Relaxed surfaces of HfSi (Pnma)

Miller indices refer to the conventional cell with roughly a = 6.9 Å, b = 3.8 Å, c = 5.2 Å. A slab's termination, or an adsorbate's site, needn't be the most stable one. Unless it was free, the lattice is the bulk crystal's, which may come from another functional.

A (110) slab (16 Hf and 16 Si atoms), relaxed in r2SCAN:
32
Lattice="5.2262 0 0 0 7.8358 0 0 0 27.7315" pbc="T T F"
Hf 4.649 3.47 7.779
Si 2.061 4.347 7.879
Si 4.475 0.91 8.108
Hf 1.975 1.764 8.774
Hf 3.256 6.535 9.2
Si 0.694 7.325 9.424
Si 3.301 3.968 9.936
Hf 0.642 4.775 10.307
Hf 4.578 1.746 10.816
Si 1.893 2.56 11.294
Si 4.521 6.999 11.51
Hf 1.966 7.793 11.953
Hf 3.268 4.793 12.479
Si 0.718 5.595 12.891
Si 3.343 2.188 13.195
Hf 0.661 3.005 13.631
Hf 4.565 7.795 14.101
Si 1.883 0.776 14.537
Si 4.508 5.205 14.84
Hf 1.958 6.006 15.253
Hf 3.26 3.007 15.778
Si 0.706 3.801 16.222
Si 3.333 0.403 16.438
Hf 0.648 1.218 16.916
Hf 4.585 6.025 17.424
Si 1.925 6.831 17.796
Si 4.532 3.474 18.307
Hf 1.97 4.264 18.532
Hf 3.251 1.199 18.958
Si 0.751 2.053 19.624
Si 3.166 6.452 19.853
Hf 0.577 7.33 19.952
